Relaxed structures: P63/mmc TlInS2(0001) on P4mm BaTiO3(100)

6 cells of TlInS2(0001) on 5 of BaTiO3(100), with [2-1-10] along [010]; the film is strained by +3.5% and +1.1% in the plane and −1.6% along its normal. The learned potential PET-MAD placed the film on the substrate, for up to three pairs of terminations. DFT then relaxed up to 6 Å on each side of the interface, with the rest of the substrate held and the rest of the film rigid, and the same atoms of each slab alone.

The interface (25 Ba, 18 In, 75 O, 36 S, 25 Ti and 18 Tl atoms), relaxed in r2SCAN+rVV10:
197
Lattice="3.9762 0 0 0 20.1895 0 0 0 56" pbc="T T F"
Ba 0.01 0.02 7.208
O 1.981 1.968 7.163
Ba 0.01 4.058 7.208
O 1.981 6.006 7.163
Ba 0.01 8.096 7.208
O 1.981 10.044 7.163
Ba 0.01 12.134 7.208
O 1.981 14.082 7.163
Ba 0.01 16.172 7.208
O 1.981 18.119 7.163
O 3.968 1.98 9.074
Ti 2.004 2.074 9.056
O 1.986 3.969 9.066
O 3.968 6.018 9.074
Ti 2.004 6.112 9.056
O 1.986 8.007 9.066
O 3.968 10.056 9.074
Ti 2.004 10.15 9.056
O 1.986 12.045 9.066
O 3.968 14.093 9.074
Ti 2.004 14.188 9.056
O 1.986 16.083 9.066
O 3.968 18.131 9.074
Ti 2.004 18.226 9.056
O 1.986 20.12 9.066
Ba 0.004 0.014 11.114
O 1.986 1.972 11.103
Ba 0.004 4.052 11.114
O 1.986 6.01 11.103
Ba 0.004 8.089 11.114
O 1.986 10.048 11.103
Ba 0.004 12.127 11.114
O 1.986 14.086 11.103
Ba 0.004 16.165 11.114
O 1.986 18.124 11.103
O 0 1.974 13.074
Ti 1.988 2.087 13.074
O 1.988 3.953 13.074
O 0 6.012 13.074
Ti 1.988 6.125 13.074
O 1.988 7.991 13.074
O 0 10.05 13.074
Ti 1.988 10.163 13.074
O 1.988 12.029 13.074
O 0 14.088 13.074
Ti 1.988 14.201 13.074
O 1.988 16.067 13.074
O 0 18.126 13.074
Ti 1.988 18.239 13.074
O 1.988 20.105 13.074
Ba 0 0.013 15.062
O 1.988 1.974 15.062
Ba 0 4.051 15.062
O 1.988 6.012 15.062
Ba 0 8.088 15.062
O 1.988 10.05 15.062
Ba 0 12.126 15.062
O 1.988 14.088 15.062
Ba 0 16.164 15.062
O 1.988 18.126 15.062
O 0 1.974 17.05
Ti 1.988 2.087 17.05
O 1.988 3.953 17.05
O 0 6.012 17.05
Ti 1.988 6.125 17.05
O 1.988 7.991 17.05
O 0 10.05 17.05
Ti 1.988 10.163 17.05
O 1.988 12.029 17.05
O 0 14.088 17.05
Ti 1.988 14.201 17.05
O 1.988 16.067 17.05
O 0 18.126 17.05
Ti 1.988 18.239 17.05
O 1.988 20.105 17.05
Ba 0 0.013 19.038
O 1.988 1.974 19.038
Ba 0 4.051 19.038
O 1.988 6.012 19.038
Ba 0 8.088 19.038
O 1.988 10.05 19.038
Ba 0 12.126 19.038
O 1.988 14.088 19.038
Ba 0 16.164 19.038
O 1.988 18.126 19.038
O 0.037 1.974 21.022
Ti 1.917 2.09 21.015
O 1.983 3.948 21.026
O 3.935 6.007 21.031
Ti 2.052 6.127 20.999
O 1.974 7.969 21.035
O 3.945 10.027 21.037
Ti 2.054 10.165 21.001
O 1.994 11.992 21.028
O 0.044 14.081 21.011
Ti 1.935 14.227 21.017
O 2.002 16.066 21.013
O 0.038 18.131 21.016
Ti 1.918 18.258 21.003
O 1.999 20.103 21.017
O 2.01 1.967 23.013
O 1.967 6.003 23.035
O 1.982 10.024 23.045
O 2.036 14.078 22.979
O 1.997 18.119 23.001
Ba 3.946 0.001 23.095
Ba 3.959 4.02 23.074
Ba 0.023 8.069 23.119
Ba 0.021 12.144 23.071
Ba 3.953 16.173 23.061
Ti 1.885 2.104 24.916
Ti 2.061 6.047 24.896
Ti 2.055 10.218 24.896
Ti 1.904 14.259 24.899
Ti 1.892 18.229 24.887
O 0.081 1.942 24.995
O 1.979 3.913 24.989
O 3.896 5.946 25.035
O 3.931 10.008 25.042
O 2.004 11.984 24.977
O 0.103 14.08 24.953
O 2.022 16.049 24.954
O 0.073 18.082 25.003
O 2.013 20.029 24.967
O 1.941 7.871 25.105
Tl 3.868 8.15 27.28
Tl 2.739 1.074 27.652
Tl 2.673 14.258 27.718
S 0.601 20.025 29.384
S 2.62 9.896 29.507
S 0.571 13.266 29.467
S 2.647 16.555 29.462
S 2.695 3.161 29.59
S 0.78 6.474 29.556
In 0.688 2.072 30.933
In 2.748 5.423 30.929
In 0.701 8.726 30.886
In 0.653 15.501 30.878
In 2.677 18.82 30.858
In 2.689 12.034 30.97
S 2.642 0.823 32.294
S 0.697 10.998 32.339
S 2.634 14.319 32.288
S 0.686 17.749 32.257
S 0.712 4.271 32.397
S 2.722 7.66 32.37
Tl 2.69 3.159 34.548
Tl 0.702 6.524 34.548
Tl 2.69 9.889 34.548
Tl 0.702 13.254 34.548
Tl 2.69 16.619 34.548
Tl 0.702 19.984 34.548
S 2.692 0.896 36.788
S 0.704 4.261 36.788
S 2.692 7.626 36.788
S 0.704 10.991 36.788
S 2.692 14.356 36.788
S 0.704 17.72 36.788
In 0.701 2.026 38.205
In 2.689 5.391 38.205
In 0.701 8.756 38.205
In 2.689 12.121 38.205
In 0.701 15.486 38.205
In 2.689 18.851 38.205
S 2.688 3.158 39.62
S 0.7 6.523 39.62
S 2.688 9.888 39.62
S 0.7 13.253 39.62
S 2.688 16.618 39.62
S 0.7 19.983 39.62
Tl 2.69 0.895 41.863
Tl 0.702 4.26 41.863
Tl 2.69 7.625 41.863
Tl 0.702 10.99 41.863
Tl 2.69 14.355 41.863
Tl 0.702 17.72 41.863
S 2.687 3.134 44.102
S 0.698 6.544 44.106
S 2.687 9.864 44.102
S 0.698 13.274 44.106
S 2.687 16.593 44.102
S 0.698 20.003 44.106
In 0.701 2.048 45.508
In 2.69 5.364 45.52
In 0.701 8.777 45.508
In 2.69 12.094 45.52
In 0.701 15.507 45.508
In 2.69 18.824 45.52
S 2.687 0.866 46.943
S 0.701 4.278 46.902
S 2.687 7.595 46.943
S 0.701 11.008 46.902
S 2.687 14.325 46.943
S 0.701 17.737 46.902
Tl 0.704 6.485 48.878
Tl 0.704 13.215 48.878
Tl 0.704 19.945 48.878

The strained slab of P63/mmc TlInS2(0001) alone (18 In, 36 S and 18 Tl atoms), relaxed in r2SCAN+rVV10:
72
Lattice="3.9762 0 0 0 20.1895 0 0 0 34.56" pbc="T T F"
Tl 2.722 0.921 6.682
Tl 2.721 7.651 6.683
Tl 2.72 14.38 6.682
S 0.731 6.529 8.528
S 0.731 13.259 8.528
S 0.732 19.989 8.528
S 2.72 3.116 8.582
S 2.719 9.846 8.582
S 2.72 16.575 8.582
In 0.732 2.029 9.964
In 2.72 5.353 9.982
In 0.731 8.759 9.964
In 2.719 12.083 9.982
In 0.731 15.489 9.964
In 2.72 18.812 9.982
S 2.72 0.855 11.384
S 0.732 4.269 11.386
S 2.72 7.585 11.383
S 0.731 10.999 11.385
S 2.719 14.315 11.384
S 0.732 17.729 11.385
Tl 2.72 3.141 13.623
Tl 0.732 6.506 13.623
Tl 2.72 9.871 13.623
Tl 0.732 13.236 13.623
Tl 2.72 16.601 13.623
Tl 0.732 19.966 13.623
S 2.722 0.878 15.863
S 0.733 4.242 15.863
S 2.722 7.607 15.863
S 0.733 10.972 15.863
S 2.722 14.337 15.863
S 0.733 17.702 15.863
In 0.731 2.008 17.279
In 2.719 5.373 17.279
In 0.731 8.738 17.279
In 2.719 12.103 17.279
In 0.731 15.467 17.279
In 2.719 18.832 17.279
S 2.718 3.14 18.695
S 0.73 6.505 18.695
S 2.718 9.87 18.695
S 0.73 13.235 18.695
S 2.718 16.599 18.695
S 0.73 19.964 18.695
Tl 2.72 0.877 20.937
Tl 0.732 4.242 20.937
Tl 2.72 7.607 20.937
Tl 0.732 10.972 20.937
Tl 2.72 14.336 20.937
Tl 0.732 17.701 20.937
S 2.717 3.116 23.177
S 0.728 6.526 23.18
S 2.717 9.845 23.177
S 0.728 13.255 23.18
S 2.717 16.575 23.177
S 0.728 19.985 23.18
In 0.731 2.03 24.582
In 2.72 5.346 24.595
In 0.731 8.759 24.582
In 2.72 12.076 24.595
In 0.731 15.489 24.582
In 2.72 18.805 24.595
S 2.717 0.847 26.017
S 0.731 4.26 25.977
S 2.717 7.577 26.017
S 0.731 10.989 25.977
S 2.717 14.307 26.017
S 0.731 17.719 25.977
Tl 0.734 6.467 27.952
Tl 0.734 13.197 27.952
Tl 0.734 19.927 27.952

The interface (25 Ba, 18 In, 75 O, 36 S, 25 Ti and 18 Tl atoms), relaxed in r2SCAN+rVV10:
197
Lattice="3.9762 0 0 0 20.1895 0 0 0 56" pbc="T T F"
O 0.096 1.929 6.985
O 2.035 3.887 7.007
O 0.096 5.967 6.985
O 2.035 7.925 7.007
O 0.096 10.005 6.985
O 2.035 11.963 7.007
O 0.096 14.043 6.985
O 2.035 16.001 7.007
O 0.096 18.081 6.985
O 2.035 20.039 7.007
Ti 1.912 2.096 7.117
Ti 1.912 6.134 7.117
Ti 1.912 10.172 7.117
Ti 1.912 14.21 7.117
Ti 1.912 18.248 7.117
Ba 3.957 0.009 8.918
Ba 3.957 4.047 8.918
Ba 3.957 8.085 8.918
Ba 3.957 12.122 8.918
Ba 3.957 16.16 8.918
O 2.011 1.966 8.998
O 2.011 6.004 8.998
O 2.011 10.042 8.998
O 2.011 14.08 8.998
O 2.011 18.118 8.998
O 0.048 1.962 10.985
Ti 1.919 2.101 11.003
O 2.007 3.935 10.988
O 0.048 6 10.985
Ti 1.919 6.139 11.003
O 2.007 7.973 10.988
O 0.048 10.038 10.985
Ti 1.919 10.177 11.003
O 2.007 12.011 10.988
O 0.048 14.076 10.985
Ti 1.919 14.215 11.003
O 2.007 16.049 10.988
O 0.048 18.114 10.985
Ti 1.919 18.253 11.003
O 2.007 20.087 10.988
Ba 0 0.013 12.971
O 1.988 1.974 12.971
Ba 0 4.051 12.971
O 1.988 6.012 12.971
Ba 0 8.088 12.971
O 1.988 10.05 12.971
Ba 0 12.126 12.971
O 1.988 14.088 12.971
Ba 0 16.164 12.971
O 1.988 18.126 12.971
O 0 1.974 14.959
Ti 1.988 2.087 14.959
O 1.988 3.953 14.959
O 0 6.012 14.959
Ti 1.988 6.125 14.959
O 1.988 7.991 14.959
O 0 10.05 14.959
Ti 1.988 10.163 14.959
O 1.988 12.029 14.959
O 0 14.088 14.959
Ti 1.988 14.201 14.959
O 1.988 16.067 14.959
O 0 18.126 14.959
Ti 1.988 18.239 14.959
O 1.988 20.105 14.959
Ba 0 0.013 16.947
O 1.988 1.974 16.947
Ba 0 4.051 16.947
O 1.988 6.012 16.947
Ba 0 8.088 16.947
O 1.988 10.05 16.947
Ba 0 12.126 16.947
O 1.988 14.088 16.947
Ba 0 16.164 16.947
O 1.988 18.126 16.947
O 0 1.974 18.935
Ti 1.988 2.087 18.935
O 1.988 3.953 18.935
O 0 6.012 18.935
Ti 1.988 6.125 18.935
O 1.988 7.991 18.935
O 0 10.05 18.935
Ti 1.988 10.163 18.935
O 1.988 12.029 18.935
O 0 14.088 18.935
Ti 1.988 14.201 18.935
O 1.988 16.067 18.935
O 0 18.126 18.935
Ti 1.988 18.239 18.935
O 1.988 20.105 18.935
Ba 0 0.018 20.9
O 1.986 1.978 20.918
Ba 0.001 4.048 20.903
O 1.989 6.003 20.902
Ba 3.975 8.085 20.892
O 1.99 10.055 20.901
Ba 3.975 12.127 20.901
O 1.988 14.089 20.918
Ba 3.975 16.156 20.901
O 1.988 18.123 20.904
O 0.002 6.015 22.926
Ti 1.985 6.105 22.949
O 1.989 8.008 22.913
O 0.005 10.071 22.916
Ti 1.978 10.155 22.943
O 1.989 12.055 22.942
O 1.988 16.078 22.945
O 0.001 18.137 22.916
Ti 1.985 18.224 22.939
O 1.986 20.127 22.939
O 3.968 1.986 22.954
Ti 2.001 2.081 22.965
O 1.987 3.97 22.951
O 0.002 14.097 22.957
Ti 1.982 14.178 22.966
O 1.99 6.016 24.833
Ba 3.972 8.096 24.766
O 1.992 10.045 24.826
Ba 3.971 12.099 24.844
Ba 3.973 16.206 24.814
O 1.988 18.124 24.821
Ba 0 20.165 24.803
O 1.982 1.983 24.876
Ba 0.003 4.082 24.858
O 1.99 14.068 24.879
Tl 1.974 1.381 27.728
Tl 1.972 14.696 27.718
Tl 1.975 8.04 27.819
S 3.959 2.466 29.57
S 1.97 5.816 29.636
S 3.96 9.154 29.593
S 1.97 12.534 29.61
S 3.957 15.899 29.597
S 1.97 19.261 29.618
In 3.958 0.167 30.987
In 1.971 3.588 31.049
In 3.959 6.908 31.028
In 3.958 13.664 31.007
In 1.97 17.052 31.033
In 1.971 10.334 31.059
S 1.97 1.351 32.408
S 3.959 4.681 32.449
S 1.971 8.088 32.432
S 3.958 11.417 32.431
S 1.97 14.797 32.435
S 3.958 18.14 32.452
Tl 3.958 2.434 34.679
Tl 1.97 5.799 34.679
Tl 3.958 9.164 34.679
Tl 1.97 12.528 34.679
Tl 3.958 15.893 34.679
Tl 1.97 19.258 34.679
S 1.971 1.332 36.92
S 3.959 4.697 36.92
S 1.971 8.062 36.92
S 3.959 11.427 36.92
S 1.971 14.792 36.92
S 3.959 18.157 36.92
In 3.957 0.202 38.336
In 1.969 3.567 38.336
In 3.957 6.932 38.336
In 1.969 10.297 38.336
In 3.957 13.662 38.336
In 1.969 17.027 38.336
S 3.956 2.435 39.752
S 1.967 5.8 39.752
S 3.956 9.165 39.752
S 1.967 12.53 39.752
S 3.956 15.895 39.752
S 1.967 19.26 39.752
Tl 1.97 1.333 41.994
Tl 3.958 4.698 41.994
Tl 1.97 8.063 41.994
Tl 3.958 11.428 41.994
Tl 1.97 14.793 41.994
Tl 3.958 18.158 41.994
S 3.954 2.414 44.237
S 1.967 5.824 44.233
S 3.954 9.144 44.237
S 1.967 12.554 44.233
S 3.954 15.874 44.237
S 1.967 19.284 44.233
In 3.957 0.181 45.639
In 3.957 6.91 45.639
In 3.957 13.64 45.639
In 1.969 3.594 45.652
In 1.969 10.324 45.652
In 1.969 17.054 45.652
S 3.957 4.68 47.033
S 3.957 11.41 47.033
S 3.957 18.14 47.033
S 1.967 1.363 47.074
S 1.967 8.093 47.074
S 1.967 14.822 47.074
Tl 3.96 2.473 49.009
Tl 3.96 9.203 49.009
Tl 3.96 15.932 49.009
